Relaxed surfaces of PbLa2BaGa2O8 (P2/m)

Miller indices refer to the conventional cell with roughly a = 5.5 Å, b = 5.5 Å, c = 13.1 Å, beta = 90.5°. A slab's termination, or an adsorbate's site, needn't be the most stable one. Unless it was free, the lattice is the bulk crystal's, which may come from another functional.

A (001) slab (2 Ba, 4 Ga, 4 La, 16 O and 2 Pb atoms), relaxed in r2SCAN with the first 8 atoms held:
28
Lattice="5.4873 0 0 0 5.5225 0 0 0 26.8682" pbc="T T F"
La 2.744 4.273 12.011
Pb 0 1.353 12.141
O 0 4.435 12.287
O 2.744 1.293 12.439
O 2.744 4.23 14.43
O 0 1.087 14.582
Pb 0 4.17 14.727
La 2.744 1.25 14.857
O 2.744 1.583 8.201
O 0 3.96 8.234
Ba 2.744 4.301 8.191
La 0 1.665 8.643
O 1.36 0.14 10.172
O 4.127 0.14 10.172
Ga 2.744 1.504 10.189
O 1.396 2.89 10.347
O 4.091 2.89 10.347
Ga 0 4.269 10.27
O 1.396 2.632 16.521
O 4.091 2.632 16.521
Ga 0 1.254 16.598
Ga 2.744 4.019 16.679
O 1.36 5.383 16.696
O 4.127 5.383 16.696
La 0 3.858 18.225
O 0 1.563 18.634
Ba 2.744 1.222 18.677
O 2.744 3.939 18.667

A (001) slab (2 Ba, 4 Ga, 4 La, 16 O and 2 Pb atoms), relaxed in r2SCAN with the first 8 atoms held:
28
Lattice="5.4873 0 0 0 5.5225 0 0 0 26.7255" pbc="T T F"
La 0 4.009 11.865
Ba 2.744 1.347 12.043
O 2.744 4.073 12.089
O 0 1.561 12.439
O 0 4.035 14.287
O 2.744 1.523 14.636
Ba 2.744 4.249 14.682
La 0 1.587 14.86
O 0 1.097 8.016
O 2.744 4.451 8.12
Pb 0 4.299 8.181
La 2.744 1.204 8.389
Ga 0 1.352 9.948
O 1.374 2.691 9.985
O 4.114 2.691 9.985
Ga 2.744 4.095 10.099
O 1.318 5.471 10.161
O 4.169 5.471 10.161
O 1.318 0.125 16.564
O 4.169 0.125 16.564
Ga 2.744 1.501 16.627
O 1.374 2.905 16.74
O 4.114 2.905 16.74
Ga 0 4.245 16.778
La 2.744 4.392 18.336
Pb 0 1.297 18.545
O 2.744 1.145 18.605
O 0 4.499 18.71

A (012) slab (6 Ba, 12 Ga, 12 La, 48 O and 6 Pb atoms), relaxed in r2SCAN with the first 35 atoms held:
84
Lattice="5.5225 0 0 -0.0739 16.9492 0 0 0 28.349" pbc="T T F"
O 2.623 6.83 11.99
La 1.513 13.169 11.988
O 5.399 6.883 12.082
O 0.049 15.362 12.086
O 2.825 15.462 12.123
La 4.273 0.692 12.188
Ba 1.273 9.246 12.255
O 3.999 9.281 12.285
O 1.293 1.018 12.465
Ga 1.272 5.903 13.015
Ga 4.177 14.6 13.204
O 4.23 2.535 13.754
O 1.449 11.222 13.934
La 1.25 2.861 14.031
Ba 4.175 11.256 13.963
O 2.623 5.041 14.095
O 5.399 5.14 14.133
O 0.049 13.619 14.137
La 3.936 7.334 14.231
O 2.825 13.672 14.229
Pb 1.279 15.964 14.363
O 4.361 16.075 14.457
O 1.488 7.77 14.602
Ga 4.034 4.236 15.199
Ga 1.414 12.713 15.201
O 3.961 9.179 15.798
O 1.087 0.875 15.943
Pb 4.17 0.985 16.037
O 2.623 3.277 16.171
La 1.513 9.616 16.17
O 5.399 3.33 16.263
O 0.049 11.809 16.267
O 2.825 11.909 16.305
Ba 1.273 5.693 16.437
La 4.199 14.088 16.37
O 1.35 10.344 7.514
O 4.119 2.064 7.614
Ba 1.354 12.671 7.811
La 4.329 4.217 8.232
O 0.997 4.622 8.528
O 4.135 12.488 8.514
Ga 4.227 1.161 9.132
Ga 1.303 9.631 9.102
O 4.112 6.036 9.745
O 2.648 8.578 9.807
O 5.438 8.64 9.839
Ba 4.181 14.724 9.75
O 0.112 0.229 9.936
La 1.24 6.399 9.933
O 1.45 14.461 9.903
La 4.05 10.959 10.047
O 2.923 0.254 10.07
Pb 1.348 2.516 10.276
O 4.51 2.697 10.278
O 1.364 11.21 10.317
Ga 1.417 16.141 10.85
Ga 4.029 7.788 10.912
O 3.965 12.743 11.642
O 1.146 4.377 11.774
Pb 4.119 4.604 11.903
O 4.017 5.738 16.501
O 1.3 14.329 16.709
Ga 1.289 2.435 17.346
Ga 4.122 11.145 17.572
O 4.066 16.084 17.611
O 1.393 7.598 18.109
Ba 4.155 7.787 18.193
La 1.331 16.269 18.224
La 4.079 3.806 18.318
O 0.03 10.078 18.346
O 2.734 1.665 18.412
O 2.776 10.035 18.379
Pb 1.153 12.691 18.488
O 4.295 12.838 18.492
O -0.005 1.467 18.616
O 1.099 4.159 18.623
Ga 4.049 0.459 19.004
Ga 1.379 9.179 19.246
O 3.663 5.6 19.737
O 0.521 14.802 19.663
La 1.51 5.996 20.13
O 3.178 16.295 20.152
Pb 4.122 14.283 20.48
O 1.355 8.169 20.721
